Relaxed structures from a DFT study of the etch step (*N)2(*NH)Si(CH3) + HF(g) + H2O(g) → (*N)2(*NH)SiF + CH4(g) + H2O(g) (HF replacing CH3, with H2O as the proton's relay) on β-Si3N4(0001) with 6.0 NH2 and 6.0 NH per nm²

They can include metastable forms, forms that only their symmetry keeps from distorting, and reference structures, such as a clean host or a free molecule. Many lattices were held, and may come from another functional. Learned potentials proposed many of the starting structures, and made any amorphous part.

A slab (1 C, 1 F, 49 H, 68 N, 1 O and 45 Si atoms), relaxed in r2SCAN+rVV10 with the first 60 atoms held:
165
Lattice="13.1581 0 0 -6.5791 11.3953 0 0 0 25" pbc="T T F"
H 10.907 0.976 6
H 6.859 1.361 6
H 1.971 1.461 6
H 4.328 4.775 6
H 0.28 5.159 6
H 8.55 5.26 6
H -2.251 8.573 6
H 6.859 8.958 6
H 1.971 9.058 6
H 4.546 1.866 6.36
H -0.657 2.727 6.36
H 9.269 3.005 6.359
H -2.033 5.664 6.36
H 5.922 6.525 6.36
H 2.689 6.803 6.359
H 4.546 9.463 6.36
H -0.657 10.323 6.36
H -3.89 10.602 6.359
N 8.772 0 7.197
Si 10.487 0.212 7.197
Si 7.731 1.379 7.197
Si 1.52 2.207 7.197
N -0.203 2.392 7.197
N 4.609 2.426 7.197
N 8.752 2.779 7.197
N 2.193 3.798 7.197
Si 3.908 4.011 7.197
Si 1.152 5.177 7.197
Si 8.099 6.006 7.197
N -1.97 6.225 7.197
N 6.376 6.191 7.197
N 2.173 6.577 7.197
N -4.386 7.597 7.197
Si -2.672 7.809 7.197
Si 7.731 8.975 7.197
Si 1.52 9.804 7.197
N -0.203 9.989 7.197
N 4.609 10.023 7.197
N -4.406 10.375 7.197
N 4.386 0 8.649
N 10.985 1.02 8.649
N 1.97 1.372 8.649
N 6.783 1.406 8.649
Si 5.059 1.591 8.649
Si -1.152 2.42 8.649
Si 9.251 3.586 8.649
N -2.193 3.799 8.649
N 4.406 4.818 8.649
N 0.203 5.205 8.649
N 8.549 5.171 8.649
Si -1.52 5.389 8.649
Si 5.427 6.218 8.649
Si 2.672 7.384 8.649
N 4.386 7.597 8.649
N -2.173 8.617 8.649
N 1.97 8.969 8.649
N 6.782 9.003 8.649
Si 5.059 9.188 8.649
Si -1.152 10.017 8.649
Si -3.908 11.183 8.649
N 8.77 0.002 10.122
Si 10.487 0.192 10.098
Si 7.735 1.394 10.111
Si 1.505 2.224 10.057
N -0.217 2.388 10.096
N 4.613 2.417 10.094
N 8.76 2.797 10.096
N 2.192 3.806 10.141
Si 3.926 4.002 10.107
Si 1.16 5.205 10.104
Si 8.085 6.011 10.102
N -1.956 6.213 10.09
N 6.356 6.189 10.098
N 2.184 6.599 10.104
N -4.388 7.601 10.121
Si -2.666 7.801 10.11
Si 7.733 8.987 10.109
Si 1.502 9.808 10.104
N -0.219 9.987 10.094
N 4.621 10.008 10.097
N -4.412 10.398 10.097
N 1.968 1.387 11.519
Si -1.195 2.393 11.538
Si -1.508 5.381 11.546
N 4.388 0 11.586
N 10.988 0.989 11.554
N 6.798 1.435 11.564
Si 5.081 1.58 11.554
Si 9.237 3.615 11.558
N -2.19 3.792 11.637
N 4.414 4.796 11.573
N 0.223 5.214 11.565
N 8.537 5.192 11.556
Si 5.421 6.214 11.567
Si 2.67 7.427 11.563
N -2.173 8.598 11.564
N 1.934 8.986 11.568
N 6.808 9.042 11.574
Si 5.086 9.196 11.569
Si -1.171 10.001 11.553
Si -3.891 11.186 11.551
N 4.39 7.606 11.652
Si 1.501 2.378 12.784
N -0.158 2.416 12.931
N 4.485 2.403 12.927
N 8.755 2.752 12.939
N -2.012 6.235 12.914
N 6.429 6.233 12.946
N 2.184 6.545 12.948
N -0.186 10.049 12.943
N 4.556 10.059 12.945
Si 10.451 0.228 13.026
Si 3.937 4.004 13.04
Si 1.128 5.222 13.04
Si 8.132 6.041 13.024
Si 7.747 9.005 13.047
Si 1.503 9.834 13.032
N -4.406 10.4 12.97
Si 7.719 1.4 13.059
Si -2.659 7.811 13.056
N 8.752 0.016 13.15
N 2.199 3.831 13.208
N -4.375 7.634 13.157
H 9.494 2.742 13.64
H -0.494 3.096 13.618
H -2.406 5.615 13.623
H 2.93 6.514 13.644
H 6.106 6.929 13.623
H 4.149 9.426 13.636
H 4.414 1.748 13.722
H -3.701 10.513 13.706
H -0.687 10.527 13.698
H 1.901 1.06 14.228
N 10.889 1.142 14.422
N 4.363 4.891 14.447
N 0.139 5.102 14.443
N 8.705 5.226 14.427
N 2.064 9.012 14.443
N 6.882 1.567 14.54
N -2.136 8.436 14.543
N 6.752 8.923 14.452
H 6.48 2.494 14.635
H 8.394 4.288 14.63
H 5.331 5.166 14.553
H -0.556 5.825 14.591
H 1.726 8.074 14.61
H -1.191 8.782 14.616
H 6.077 9.669 14.56
F 4.43 0.187 14.737
H 11.862 1.23 14.673
H 6.133 0.913 14.787
H -2.757 8.976 15.139
H 10.311 0.97 15.234
C 1.805 1.528 15.24
H 0.992 2.246 15.321
H 3.97 4.558 15.318
H 0.645 4.904 15.298
H 8.779 5.796 15.259
H 7.302 8.826 15.299
H 2.01 9.573 15.284
H 2.768 1.957 15.505
H 1.618 0.638 15.846
H -2.95 10.868 15.805
O -3.572 10.306 16.373
H -3.085 10.118 17.18

A slab (1 C, 1 F, 49 H, 68 N, 1 O and 45 Si atoms), relaxed in r2SCAN+rVV10 with the first 60 atoms held:
165
Lattice="13.1581 0 0 -6.5791 11.3953 0 0 0 25" pbc="T T F"
H 10.907 0.976 6
H 6.859 1.361 6
H 1.971 1.461 6
H 4.328 4.775 6
H 0.28 5.159 6
H 8.55 5.26 6
H -2.251 8.573 6
H 6.859 8.958 6
H 1.971 9.058 6
H 4.546 1.866 6.36
H -0.657 2.727 6.36
H 9.269 3.005 6.359
H -2.033 5.664 6.36
H 5.922 6.525 6.36
H 2.689 6.803 6.359
H 4.546 9.463 6.36
H -0.657 10.323 6.36
H -3.89 10.602 6.359
N 8.772 0 7.197
Si 10.487 0.212 7.197
Si 7.731 1.379 7.197
Si 1.52 2.207 7.197
N -0.203 2.392 7.197
N 4.609 2.426 7.197
N 8.752 2.779 7.197
N 2.193 3.798 7.197
Si 3.908 4.011 7.197
Si 1.152 5.177 7.197
Si 8.099 6.006 7.197
N -1.97 6.225 7.197
N 6.376 6.191 7.197
N 2.173 6.577 7.197
N -4.386 7.597 7.197
Si -2.672 7.809 7.197
Si 7.731 8.975 7.197
Si 1.52 9.804 7.197
N -0.203 9.989 7.197
N 4.609 10.023 7.197
N -4.406 10.375 7.197
N 4.386 0 8.649
N 10.985 1.02 8.649
N 1.97 1.372 8.649
N 6.783 1.406 8.649
Si 5.059 1.591 8.649
Si -1.152 2.42 8.649
Si 9.251 3.586 8.649
N -2.193 3.799 8.649
N 4.406 4.818 8.649
N 0.203 5.205 8.649
N 8.549 5.171 8.649
Si -1.52 5.389 8.649
Si 5.427 6.218 8.649
Si 2.672 7.384 8.649
N 4.386 7.597 8.649
N -2.173 8.617 8.649
N 1.97 8.969 8.649
N 6.782 9.003 8.649
Si 5.059 9.188 8.649
Si -1.152 10.017 8.649
Si -3.908 11.183 8.649
N 8.769 0.002 10.12
Si 10.486 0.192 10.098
Si 7.735 1.394 10.111
Si 1.505 2.225 10.055
N -0.217 2.39 10.096
N 4.613 2.417 10.094
N 8.76 2.797 10.096
N 2.192 3.807 10.141
Si 3.926 4.002 10.107
Si 1.16 5.206 10.104
Si 8.085 6.011 10.102
N -1.956 6.213 10.09
N 6.356 6.189 10.097
N 2.183 6.6 10.103
N -4.388 7.601 10.12
Si -2.666 7.801 10.11
Si 7.734 8.987 10.109
Si 1.501 9.808 10.104
N -0.219 9.987 10.093
N 4.619 10.008 10.096
N -4.41 10.397 10.097
N 1.968 1.387 11.516
Si -1.196 2.392 11.538
Si -1.507 5.382 11.546
N 4.387 0 11.585
N 10.988 0.989 11.553
N 6.797 1.436 11.564
Si 5.08 1.58 11.554
Si 9.237 3.614 11.558
N -2.189 3.792 11.637
N 4.415 4.795 11.573
N 0.223 5.214 11.565
N 8.537 5.191 11.556
Si 5.421 6.213 11.567
Si 2.67 7.428 11.562
N -2.174 8.598 11.564
N 1.934 8.986 11.568
N 6.807 9.041 11.573
Si 5.086 9.196 11.568
Si -1.171 10.002 11.553
Si -3.892 11.186 11.552
N 4.39 7.606 11.65
Si 1.501 2.383 12.776
N -0.157 2.412 12.932
N 4.482 2.401 12.927
N 8.755 2.752 12.94
N -2.012 6.236 12.914
N 6.43 6.233 12.945
N 2.184 6.545 12.948
N -0.186 10.049 12.942
N 4.556 10.058 12.944
Si 10.451 0.227 13.025
Si 3.938 4.003 13.04
Si 1.126 5.223 13.042
Si 8.133 6.041 13.024
Si 7.747 9.006 13.046
Si 1.503 9.834 13.032
N -4.41 10.402 12.97
N 8.752 0.016 13.147
Si 7.717 1.399 13.058
Si -2.659 7.811 13.056
N 2.199 3.832 13.209
N -4.375 7.634 13.155
H 9.494 2.741 13.641
H -0.496 3.082 13.626
H -2.403 5.616 13.624
H 2.929 6.515 13.644
H 6.108 6.928 13.623
H 4.15 9.425 13.635
H 4.406 1.746 13.722
H -3.713 10.526 13.712
H -0.688 10.523 13.699
H 1.939 1.106 14.303
N 10.891 1.139 14.422
N 4.366 4.891 14.446
N 0.139 5.105 14.445
N 8.707 5.228 14.428
N 2.064 9.012 14.442
N 6.876 1.563 14.536
H 5.334 5.166 14.549
N -2.136 8.434 14.544
N 6.752 8.92 14.452
H 6.476 2.491 14.633
H 8.396 4.291 14.636
H -0.554 5.828 14.595
H 1.726 8.075 14.612
H -1.188 8.772 14.62
H 6.078 9.669 14.561
F 4.413 0.195 14.734
H 11.863 1.214 14.68
H 6.124 0.912 14.78
H -2.755 8.978 15.14
H 10.307 0.971 15.231
C 1.782 1.551 15.316
H 3.979 4.553 15.318
H 0.645 4.903 15.299
H 8.784 5.802 15.257
H 7.305 8.829 15.298
H 2.019 9.574 15.284
H 0.96 2.262 15.358
H 2.725 1.994 15.625
H -2.963 10.868 15.803
H 1.577 0.659 15.911
O -3.576 10.297 16.372
H -3.084 10.12 17.178

A slab (1 C, 1 F, 49 H, 68 N, 1 O and 45 Si atoms), relaxed in r2SCAN+rVV10 with the first 60 atoms held:
165
Lattice="13.1581 0 0 -6.5791 11.3953 0 0 0 25" pbc="T T F"
H 10.907 0.976 6
H 6.859 1.361 6
H 1.971 1.461 6
H 4.328 4.775 6
H 0.28 5.159 6
H 8.55 5.26 6
H -2.251 8.573 6
H 6.859 8.958 6
H 1.971 9.058 6
H 4.546 1.866 6.36
H -0.657 2.727 6.36
H 9.269 3.005 6.359
H -2.033 5.664 6.36
H 5.922 6.525 6.36
H 2.689 6.803 6.359
H 4.546 9.463 6.36
H -0.657 10.323 6.36
H -3.89 10.602 6.359
N 8.772 0 7.197
Si 10.487 0.212 7.197
Si 7.731 1.379 7.197
Si 1.52 2.207 7.197
N -0.203 2.392 7.197
N 4.609 2.426 7.197
N 8.752 2.779 7.197
N 2.193 3.798 7.197
Si 3.908 4.011 7.197
Si 1.152 5.177 7.197
Si 8.099 6.006 7.197
N -1.97 6.225 7.197
N 6.376 6.191 7.197
N 2.173 6.577 7.197
N -4.386 7.597 7.197
Si -2.672 7.809 7.197
Si 7.731 8.975 7.197
Si 1.52 9.804 7.197
N -0.203 9.989 7.197
N 4.609 10.023 7.197
N -4.406 10.375 7.197
N 4.386 0 8.649
N 10.985 1.02 8.649
N 1.97 1.372 8.649
N 6.783 1.406 8.649
Si 5.059 1.591 8.649
Si -1.152 2.42 8.649
Si 9.251 3.586 8.649
N -2.193 3.799 8.649
N 4.406 4.818 8.649
N 0.203 5.205 8.649
N 8.549 5.171 8.649
Si -1.52 5.389 8.649
Si 5.427 6.218 8.649
Si 2.672 7.384 8.649
N 4.386 7.597 8.649
N -2.173 8.617 8.649
N 1.97 8.969 8.649
N 6.782 9.003 8.649
Si 5.059 9.188 8.649
Si -1.152 10.017 8.649
Si -3.908 11.183 8.649
N 8.772 0.001 10.131
Si 10.493 0.199 10.102
Si 7.739 1.392 10.101
Si 1.507 2.214 10.087
N -0.218 2.39 10.098
N 4.616 2.414 10.095
N 8.762 2.793 10.096
N 2.194 3.802 10.128
Si 3.915 4.001 10.101
Si 1.159 5.192 10.1
Si 8.086 6.007 10.102
N -1.962 6.21 10.093
N 6.36 6.186 10.095
N 2.182 6.592 10.095
N -4.386 7.597 10.125
Si -2.665 7.798 10.106
Si 7.737 8.984 10.102
Si 1.504 9.805 10.102
N -0.221 9.991 10.095
N 4.616 10.009 10.093
N -4.402 10.39 10.093
N 1.967 1.385 11.537
N 10.992 0.999 11.559
N 6.794 1.419 11.555
Si 5.075 1.583 11.551
Si -1.163 2.403 11.562
Si 9.249 3.606 11.559
N 4.41 4.8 11.558
N 0.217 5.212 11.554
N 8.537 5.178 11.555
Si -1.504 5.388 11.556
Si 5.421 6.206 11.56
Si 2.669 7.403 11.555
N 4.387 7.595 11.646
N -2.173 8.599 11.559
N 1.95 8.973 11.555
N 6.793 9.017 11.553
Si 5.075 9.183 11.555
Si -1.168 9.998 11.557
Si -3.913 11.194 11.551
N 4.384 -0.001 11.651
N -2.187 3.795 11.656
N 4.552 2.455 12.93
N 8.748 2.731 12.938
N 6.426 6.212 12.941
N -2.003 6.261 12.929
N 2.172 6.529 12.936
N -0.158 10.022 12.935
N 4.552 10.045 12.934
N -4.426 10.34 12.933
Si 10.472 0.223 13.022
Si 7.725 1.366 13.016
Si 1.538 2.24 12.956
N -0.15 2.4 12.956
Si 3.897 4.032 13.023
Si 1.137 5.175 13.021
Si 8.126 6.015 13.022
Si -2.679 7.826 13.043
Si 7.718 8.963 13.021
Si 1.534 9.805 13.018
N 8.767 0 13.182
N 2.19 3.804 13.175
N -4.387 7.608 13.164
H 9.499 2.694 13.628
H -0.476 3.101 13.625
H -2.382 5.635 13.639
H 2.921 6.495 13.629
H 6.097 6.901 13.622
H 4.14 9.409 13.618
H -0.502 10.694 13.621
H 4.303 1.826 13.686
H -3.724 10.385 13.666
F 2.025 1.408 14.26
N 10.911 1.125 14.427
N 6.722 1.316 14.432
N 4.333 4.917 14.433
N 0.142 5.09 14.425
N 8.697 5.195 14.426
N 6.713 8.884 14.422
N 2.088 8.975 14.428
N -2.203 8.577 14.5
H 6.042 9.634 14.527
H 11.892 1.32 14.568
H 6.158 2.137 14.61
H 8.377 4.255 14.607
H 5.304 5.159 14.57
H -0.509 5.845 14.6
H 1.756 8.031 14.574
H -1.273 8.953 14.592
H -2.87 9.016 15.121
H 10.479 0.801 15.283
H 7.228 1.052 15.269
H 3.88 4.631 15.29
H 0.615 4.802 15.271
H 8.736 5.757 15.266
H 7.244 8.768 15.279
H 2.038 9.517 15.28
H -4.662 11.121 15.355
O -4.291 10.546 16.041
H -0.584 2.788 16.404
H 1.183 2.589 16.469
H -3.776 11.145 16.59
H 0.13 1.198 16.783
C 0.236 2.276 16.909
H 0.218 2.521 17.971

A slab (1 C, 1 F, 49 H, 68 N, 1 O and 45 Si atoms), relaxed in r2SCAN+rVV10 with the first 60 atoms held:
165
Lattice="13.1581 0 0 -6.5791 11.3953 0 0 0 25" pbc="T T F"
H 10.907 0.976 6
H 6.859 1.361 6
H 1.971 1.461 6
H 4.328 4.775 6
H 0.28 5.159 6
H 8.55 5.26 6
H -2.251 8.573 6
H 6.859 8.958 6
H 1.971 9.058 6
H 4.546 1.866 6.36
H -0.657 2.727 6.36
H 9.269 3.005 6.359
H -2.033 5.664 6.36
H 5.922 6.525 6.36
H 2.689 6.803 6.359
H 4.546 9.463 6.36
H -0.657 10.323 6.36
H -3.89 10.602 6.359
N 8.772 0 7.197
Si 10.487 0.212 7.197
Si 7.731 1.379 7.197
Si 1.52 2.207 7.197
N -0.203 2.392 7.197
N 4.609 2.426 7.197
N 8.752 2.779 7.197
N 2.193 3.798 7.197
Si 3.908 4.011 7.197
Si 1.152 5.177 7.197
Si 8.099 6.006 7.197
N -1.97 6.225 7.197
N 6.376 6.191 7.197
N 2.173 6.577 7.197
N -4.386 7.597 7.197
Si -2.672 7.809 7.197
Si 7.731 8.975 7.197
Si 1.52 9.804 7.197
N -0.203 9.989 7.197
N 4.609 10.023 7.197
N -4.406 10.375 7.197
N 4.386 0 8.649
N 10.985 1.02 8.649
N 1.97 1.372 8.649
N 6.783 1.406 8.649
Si 5.059 1.591 8.649
Si -1.152 2.42 8.649
Si 9.251 3.586 8.649
N -2.193 3.799 8.649
N 4.406 4.818 8.649
N 0.203 5.205 8.649
N 8.549 5.171 8.649
Si -1.52 5.389 8.649
Si 5.427 6.218 8.649
Si 2.672 7.384 8.649
N 4.386 7.597 8.649
N -2.173 8.617 8.649
N 1.97 8.969 8.649
N 6.782 9.003 8.649
Si 5.059 9.188 8.649
Si -1.152 10.017 8.649
Si -3.908 11.183 8.649
N 8.773 0.001 10.124
Si 10.492 0.199 10.101
Si 7.739 1.391 10.105
Si 1.507 2.216 10.087
N -0.217 2.388 10.098
N 4.617 2.414 10.098
N 8.761 2.793 10.094
N 2.193 3.803 10.126
Si 3.915 4.001 10.101
Si 1.159 5.194 10.1
Si 8.085 6.007 10.1
N -1.961 6.212 10.092
N 6.359 6.186 10.095
N 2.181 6.594 10.096
N 8.77 7.597 10.117
Si -2.669 7.797 10.103
Si 7.736 8.982 10.1
Si 1.506 9.808 10.101
N -0.221 9.989 10.097
N 4.617 10.01 10.094
N -4.402 10.39 10.099
N 1.972 1.392 11.54
N 6.793 9.004 11.549
N 10.99 0.999 11.556
N 6.801 1.414 11.561
Si 5.085 1.584 11.555
Si -1.167 2.4 11.559
Si 9.248 3.606 11.553
N -2.187 3.795 11.648
N 4.401 4.806 11.556
N 0.217 5.217 11.554
N 8.539 5.181 11.55
Si -1.504 5.385 11.552
Si 5.417 6.208 11.558
Si 2.667 7.408 11.556
N -2.186 8.602 11.556
N 1.954 8.98 11.554
Si 5.076 9.187 11.557
Si -1.173 9.997 11.552
Si -3.911 11.198 11.555
N 4.385 0.001 11.655
N 4.386 7.598 11.65
Si 1.534 2.255 12.949
N 4.552 2.463 12.925
N 8.744 2.744 12.932
N 6.423 6.202 12.94
N -2.005 6.251 12.93
N 2.166 6.538 12.939
N -0.157 10.005 12.926
N 4.572 10.057 12.939
N -4.449 10.346 12.932
Si 10.471 0.228 13.024
Si 7.734 1.376 13.039
N -0.151 2.4 12.95
Si 3.897 4.037 13.022
Si 1.133 5.182 13.022
Si 8.123 6.01 13.017
Si -2.684 7.813 13.036
Si 7.715 8.961 13.017
Si 1.538 9.81 13.019
N -4.392 7.606 13.148
N 8.766 -0.001 13.16
N 2.189 3.814 13.179
H 9.478 2.733 13.639
H -0.491 3.083 13.63
H -2.406 5.62 13.625
H 2.916 6.505 13.63
H 6.087 6.881 13.624
H 4.182 9.423 13.636
H 4.437 1.865 13.734
H -0.623 10.429 13.719
H -3.945 10.589 13.775
F 1.989 1.422 14.277
N 10.89 1.133 14.426
N 4.333 4.92 14.433
N 0.141 5.092 14.426
N 8.7 5.203 14.427
N 6.733 8.88 14.434
N 2.081 8.991 14.436
N 6.895 1.516 14.533
N -2.145 8.467 14.531
H 11.861 1.299 14.642
H 6.288 2.322 14.608
H 8.378 4.271 14.643
H 5.306 5.147 14.581
H -0.538 5.82 14.597
H 1.775 8.042 14.599
H -1.136 8.539 14.595
H 6.099 9.648 14.611
H -2.541 9.334 14.874
H 6.428 0.725 14.955
H 3.262 0.621 15.244
H 10.342 0.937 15.253
H 3.865 4.651 15.287
H 0.605 4.797 15.274
H 8.789 5.782 15.251
H 7.238 8.613 15.269
H 2.086 9.543 15.282
O 4.016 0.063 15.495
H 0.33 2.223 16.21
H -1.161 3.179 16.366
H -2.615 11.377 16.453
C -0.379 2.657 16.916
H -0.821 1.865 17.521
H 0.142 3.357 17.57

A slab (1 C, 1 F, 49 H, 68 N, 1 O and 45 Si atoms), relaxed in r2SCAN+rVV10 with the first 60 atoms held:
165
Lattice="13.1581 0 0 -6.5791 11.3953 0 0 0 25" pbc="T T F"
H 10.907 0.976 6
H 6.859 1.361 6
H 1.971 1.461 6
H 4.328 4.775 6
H 0.28 5.159 6
H 8.55 5.26 6
H -2.251 8.573 6
H 6.859 8.958 6
H 1.971 9.058 6
H 4.546 1.866 6.36
H -0.657 2.727 6.36
H 9.269 3.005 6.359
H -2.033 5.664 6.36
H 5.922 6.525 6.36
H 2.689 6.803 6.359
H 4.546 9.463 6.36
H -0.657 10.323 6.36
H -3.89 10.602 6.359
N 8.772 0 7.197
Si 10.487 0.212 7.197
Si 7.731 1.379 7.197
Si 1.52 2.207 7.197
N -0.203 2.392 7.197
N 4.609 2.426 7.197
N 8.752 2.779 7.197
N 2.193 3.798 7.197
Si 3.908 4.011 7.197
Si 1.152 5.177 7.197
Si 8.099 6.006 7.197
N -1.97 6.225 7.197
N 6.376 6.191 7.197
N 2.173 6.577 7.197
N -4.386 7.597 7.197
Si -2.672 7.809 7.197
Si 7.731 8.975 7.197
Si 1.52 9.804 7.197
N -0.203 9.989 7.197
N 4.609 10.023 7.197
N -4.406 10.375 7.197
N 4.386 0 8.649
N 10.985 1.02 8.649
N 1.97 1.372 8.649
N 6.783 1.406 8.649
Si 5.059 1.591 8.649
Si -1.152 2.42 8.649
Si 9.251 3.586 8.649
N -2.193 3.799 8.649
N 4.406 4.818 8.649
N 0.203 5.205 8.649
N 8.549 5.171 8.649
Si -1.52 5.389 8.649
Si 5.427 6.218 8.649
Si 2.672 7.384 8.649
N 4.386 7.597 8.649
N -2.173 8.617 8.649
N 1.97 8.969 8.649
N 6.782 9.003 8.649
Si 5.059 9.188 8.649
Si -1.152 10.017 8.649
Si -3.908 11.183 8.649
Si 10.495 0.199 10.103
Si 7.741 1.387 10.097
Si 1.506 2.208 10.106
N -0.219 2.388 10.095
N 4.615 2.414 10.095
N 8.756 2.793 10.093
N 2.192 3.798 10.127
Si 3.911 4.002 10.101
Si 1.159 5.189 10.101
Si 8.084 6.006 10.102
N -1.963 6.213 10.093
N 6.36 6.188 10.094
N 2.182 6.589 10.092
N 8.771 7.596 10.132
Si -2.668 7.796 10.098
Si 7.737 8.987 10.103
Si 1.51 9.803 10.103
N -0.217 9.989 10.093
N 4.621 10.01 10.096
N -4.396 10.388 10.096
N 2.195 11.394 10.128
Si -1.162 10.005 11.549
N 10.987 1.002 11.558
N 1.955 1.377 11.562
N 6.794 1.411 11.55
Si 5.076 1.587 11.55
Si -1.165 2.407 11.557
Si 9.246 3.604 11.552
N 10.963 3.799 11.64
N 4.41 4.801 11.555
N 0.214 5.22 11.552
N 8.53 5.176 11.557
Si -1.503 5.383 11.551
Si 5.417 6.205 11.557
Si 2.67 7.395 11.554
N 4.388 7.595 11.647
N -2.172 8.603 11.551
N 1.96 8.97 11.553
N 6.796 9.014 11.558
Si 5.074 9.184 11.559
Si -3.913 11.2 11.555
N 4.389 0.001 11.66
N -0.17 2.429 12.939
N 4.579 2.467 12.929
N 8.754 2.726 12.934
N -2.022 6.249 12.93
N 6.422 6.219 12.94
N 2.176 6.516 12.933
N -0.148 9.993 12.922
N 4.557 10.048 12.94
N -4.406 10.317 12.926
Si 10.473 0.226 13.023
Si 7.733 1.361 13
Si 1.524 2.193 13.041
Si 3.89 4.031 13.02
Si 1.146 5.153 13.014
Si 8.116 6.008 13.021
Si -2.688 7.819 13.002
Si 7.719 8.963 13.024
Si 1.549 9.792 13.024
N 2.194 3.791 13.162
N -4.386 7.602 13.188
N 2.185 11.392 13.17
H 9.52 2.66 13.609
H -0.505 3.117 13.616
H -2.449 5.616 13.61
H 2.929 6.477 13.621
H 6.084 6.902 13.62
H 4.14 9.42 13.631
H 4.357 1.854 13.704
H -3.766 10.415 13.706
H -0.517 10.587 13.654
N 10.888 1.132 14.43
N 4.334 4.914 14.43
N 0.144 5.08 14.417
N 8.688 5.178 14.424
N 6.723 8.893 14.429
N 2.089 8.975 14.438
N 6.747 1.382 14.45
H 8.411 4.214 14.544
H -0.535 5.818 14.549
H 1.809 8.006 14.527
N -2.155 8.648 14.457
H -1.141 8.596 14.548
H 11.862 1.358 14.577
H 6.305 2.283 14.609
H 5.306 5.152 14.571
H 6.043 9.631 14.558
C 1.85 1.329 14.665
H 1.207 0.453 14.775
H 2.872 1.013 14.889
H 5.413 0.326 15.098
H -1.962 10.337 15.19
H 10.453 0.797 15.281
H 7.317 1.14 15.259
H 3.877 4.638 15.288
H 0.627 4.861 15.279
H 8.608 5.698 15.288
H -2.569 8.193 15.268
H 7.215 8.693 15.29
H 1.881 9.485 15.292
H 1.572 2.06 15.436
O -1.646 11.112 15.719
H -0.343 10.713 16.389
F 0.583 10.565 16.678

A slab (1 C, 1 F, 49 H, 68 N, 1 O and 45 Si atoms), relaxed in r2SCAN+rVV10 with the first 60 atoms held:
165
Lattice="13.1581 0 0 -6.5791 11.3953 0 0 0 25" pbc="T T F"
H 10.907 0.976 6
H 6.859 1.361 6
H 1.971 1.461 6
H 4.328 4.775 6
H 0.28 5.159 6
H 8.55 5.26 6
H -2.251 8.573 6
H 6.859 8.958 6
H 1.971 9.058 6
H 4.546 1.866 6.36
H -0.657 2.727 6.36
H 9.269 3.005 6.359
H -2.033 5.664 6.36
H 5.922 6.525 6.36
H 2.689 6.803 6.359
H 4.546 9.463 6.36
H -0.657 10.323 6.36
H -3.89 10.602 6.359
N 8.772 0 7.197
Si 10.487 0.212 7.197
Si 7.731 1.379 7.197
Si 1.52 2.207 7.197
N -0.203 2.392 7.197
N 4.609 2.426 7.197
N 8.752 2.779 7.197
N 2.193 3.798 7.197
Si 3.908 4.011 7.197
Si 1.152 5.177 7.197
Si 8.099 6.006 7.197
N -1.97 6.225 7.197
N 6.376 6.191 7.197
N 2.173 6.577 7.197
N -4.386 7.597 7.197
Si -2.672 7.809 7.197
Si 7.731 8.975 7.197
Si 1.52 9.804 7.197
N -0.203 9.989 7.197
N 4.609 10.023 7.197
N -4.406 10.375 7.197
N 4.386 0 8.649
N 10.985 1.02 8.649
N 1.97 1.372 8.649
N 6.783 1.406 8.649
Si 5.059 1.591 8.649
Si -1.152 2.42 8.649
Si 9.251 3.586 8.649
N -2.193 3.799 8.649
N 4.406 4.818 8.649
N 0.203 5.205 8.649
N 8.549 5.171 8.649
Si -1.52 5.389 8.649
Si 5.427 6.218 8.649
Si 2.672 7.384 8.649
N 4.386 7.597 8.649
N -2.173 8.617 8.649
N 1.97 8.969 8.649
N 6.782 9.003 8.649
Si 5.059 9.188 8.649
Si -1.152 10.017 8.649
Si -3.908 11.183 8.649
Si 10.495 0.198 10.101
Si 7.74 1.386 10.1
Si 1.505 2.209 10.103
N -0.22 2.391 10.093
N 4.617 2.413 10.098
N 8.756 2.792 10.093
N 2.192 3.799 10.125
Si 3.911 4 10.102
Si 1.159 5.189 10.101
Si 8.084 6.006 10.102
N -1.962 6.213 10.093
N 6.36 6.19 10.095
N 2.182 6.59 10.094
N -4.385 7.597 10.134
Si -2.665 7.797 10.1
Si 7.739 8.987 10.102
Si 1.508 9.803 10.101
N -0.218 9.987 10.094
N 4.622 10.009 10.096
N -4.395 10.387 10.094
N 2.195 11.392 10.128
Si -3.909 11.202 11.55
N 10.989 1.002 11.553
N 1.951 1.375 11.557
N 6.8 1.407 11.554
Si 5.082 1.587 11.556
Si -1.17 2.411 11.551
Si 9.24 3.602 11.554
N 10.958 3.8 11.637
N 4.405 4.803 11.556
N 0.214 5.223 11.553
N 8.527 5.177 11.558
Si -1.505 5.382 11.552
Si 5.414 6.204 11.556
Si 2.67 7.396 11.557
N 4.388 7.597 11.647
N -2.164 8.6 11.559
N 1.951 8.968 11.554
N 6.8 9.015 11.558
Si 5.079 9.184 11.558
Si -1.159 10.008 11.553
N 4.39 0 11.65
N -0.174 2.439 12.93
N 4.583 2.463 12.932
N 8.748 2.729 12.936
N -2.027 6.241 12.936
N 6.419 6.221 12.938
N 2.177 6.518 12.938
N -0.158 10.014 12.942
N 4.569 10.05 12.939
N -4.394 10.311 12.921
Si 10.479 0.227 13.017
Si 7.729 1.361 13.019
Si 1.517 2.2 13.029
Si 3.896 4.024 13.023
Si 1.149 5.153 13.013
Si 8.111 6.004 13.022
Si -2.689 7.814 13.004
Si 7.726 8.961 13.024
Si 1.542 9.802 13.016
N 2.195 3.791 13.154
N -4.385 7.596 13.193
N 2.196 11.39 13.169
H 9.505 2.681 13.62
H -0.506 3.129 13.606
H -2.463 5.604 13.605
H 2.934 6.464 13.622
H 6.071 6.891 13.625
H 4.151 9.418 13.623
H -0.476 10.725 13.604
H 4.451 1.874 13.746
H -3.725 10.391 13.678
N 10.905 1.137 14.42
N 6.753 1.259 14.434
N 4.335 4.908 14.439
N 0.148 5.075 14.419
N 8.675 5.174 14.429
H -1.129 8.792 14.398
N 6.735 8.902 14.433
N 2.098 8.97 14.421
H 1.812 8.008 14.547
N -2.135 8.633 14.467
C 1.831 1.324 14.642
H 11.877 1.374 14.556
H 8.365 4.219 14.555
H 5.322 5.104 14.55
H -0.531 5.811 14.553
H 6.059 9.639 14.579
H 1.194 0.44 14.735
H 6.151 2.013 14.732
H 2.865 1.032 14.813
H 7.222 0.868 15.241
H -2.301 8 15.249
H 10.467 0.834 15.28
H 3.96 4.499 15.288
H 0.642 4.859 15.275
H 8.576 5.703 15.286
H 7.202 8.635 15.289
H 2.044 9.494 15.285
H 1.572 2.041 15.431
H -2.463 10.047 15.505
O -2.623 10.703 16.243
H 4.453 0.79 16.284
F 4.63 1.74 16.349
H -3.582 10.772 16.313
